Relaxed crystal structures

Mg3CoFe8O16 (I-42d), relaxed in r2SCAN+U:
{"group": "I-42d", "cell": {"a": 8.467, "c": 16.933}, "sites": [["Co", "4a", 0, 0, 0], ["Mg", "4b", 0, 0, 0.5], ["Mg", "8d", 0.2489, 0.25, 0.125], ["Fe", "16e", 0.6249, 0.6247, 0.3122], ["Fe", "16e", 0.6248, 0.625, 0.8126], ["O", "16e", 0.8654, 0.8658, 0.9326], ["O", "16e", 0.8651, 0.8647, 0.4327], ["O", "16e", 0.3846, 0.3848, 0.1921], ["O", "16e", 0.1151, 0.3848, 0.0574]]}

LiFe4GaO8 (F-43m), relaxed in r2SCAN+U:
{"group": "F-43m", "cell": {"a": 8.381}, "sites": [["Li", "4a", 0, 0, 0], ["Ga", "4c", 0.25, 0.25, 0.25], ["Fe", "16e", 0.6287, 0.6287, 0.6287], ["O", "16e", 0.3801, 0.3801, 0.3801], ["O", "16e", 0.8646, 0.8646, 0.8646]]}

Mg4CoFe10O20 (I41/a), relaxed in r2SCAN+U:
{"group": "I4_1/a", "origin": 1, "cell": {"a": 13.388, "c": 8.467}, "sites": [["Co", "4a", 0, 0, 0], ["Mg", "16f", 0.0998, 0.1997, 0.7506], ["Fe", "8c", 0, 0.25, 0.125], ["Fe", "16f", 0.2003, 0.1499, 0.1249], ["Fe", "16f", 0.0501, 0.0998, 0.375], ["O", "16f", 0.946, 0.8925, 0.1344], ["O", "16f", 0.1536, 0.3077, 0.6151], ["O", "16f", 0.2081, 0.1461, 0.8847], ["O", "16f", 0.9921, 0.2542, 0.8851], ["O", "16f", 0.0462, 0.0921, 0.6153]]}

Mg4CoFe10O20 (I41/a), relaxed in HSE06:
{"group": "I4_1/a", "origin": 1, "cell": {"a": 13.355, "c": 8.433}, "sites": [["Co", "4a", 0, 0, 0], ["Mg", "16f", 0.1001, 0.1999, 0.7511], ["Fe", "8c", 0, 0.25, 0.125], ["Fe", "16f", 0.2001, 0.1497, 0.1254], ["Fe", "16f", 0.0501, 0.0996, 0.3751], ["O", "16f", 0.9457, 0.8922, 0.135], ["O", "16f", 0.1541, 0.3083, 0.6151], ["O", "16f", 0.2089, 0.1457, 0.8856], ["O", "16f", 0.9916, 0.2546, 0.8857], ["O", "16f", 0.0462, 0.0919, 0.6152]]}

Mg5CoFe12O24 (Imm2), relaxed in r2SCAN+U:
{"group": "Imm2", "cell": {"a": 5.984, "b": 17.969, "c": 8.466}, "sites": [["Co", "2a", 0, 0, -0.0001], ["Mg", "4d", 0, 0.3334, -0.0002], ["Mg", "2b", 0, 0.5, 0.251], ["Mg", "4d", 0, 0.1666, 0.2492], ["Fe", "4d", 0, 0.0831, 0.6251], ["Fe", "4d", 0, 0.2496, 0.6251], ["Fe", "4d", 0, 0.4165, 0.6247], ["Fe", "4c", 0.2496, 0, 0.3748], ["Fe", "8e", 0.2497, 0.3333, 0.3752], ["O", "4d", 0, 0.0768, 0.3844], ["O", "4d", 0, 0.2565, 0.3854], ["O", "4d", 0, 0.41, 0.385], ["O", "4c", 0.7692, 0, 0.6152], ["O", "8e", 0.2709, 0.1671, 0.115], ["O", "4d", 0, 0.0896, 0.8656], ["O", "4d", 0, 0.2432, 0.8656], ["O", "4d", 0, 0.4232, 0.8645], ["O", "4c", 0.2694, 0, 0.1342], ["O", "8e", 0.2696, 0.3336, 0.135]]}

Mg4CoFe10O20 (C2/c), relaxed in r2SCAN+U:
{"group": "I2/a", "cell": {"a": 13.26, "b": 8.38, "c": 13.248, "beta": 89.93}, "sites": [["Co", "4a", 0, 0, 0], ["Mg", "8f", 0.9002, -0.0007, 0.1997], ["Mg", "8f", 0.6999, 0.4996, 0.1001], ["Fe", "4e", 0.75, 0.8791, 0], ["Fe", "8f", 0.9496, 0.6178, 0.1007], ["Fe", "8f", 0.6504, 0.1205, 0.2007], ["Fe", "4d", 0.75, 0.75, 0.25], ["Fe", "8f", 0.5501, 0.7503, 0.1493], ["Fe", "8f", 0.8506, 0.2496, 0.0492], ["O", "8f", 0.6468, 0.0107, 0.9484], ["O", "8f", 0.8028, 0.7476, 0.8946], ["O", "8f", 0.0538, 0.4879, 0.1525], ["O", "8f", 0.5971, 0.2529, 0.306], ["O", "8f", 0.8973, 0.7516, 0.2055], ["O", "8f", 0.5471, 0.9893, 0.1485], ["O", "8f", 0.0024, 0.7479, 0.995], ["O", "8f", 0.7538, 0.9883, 0.2517], ["O", "8f", 0.8459, 0.4876, 0.0482], ["O", "8f", 0.7028, 0.2516, 0.0947]]}
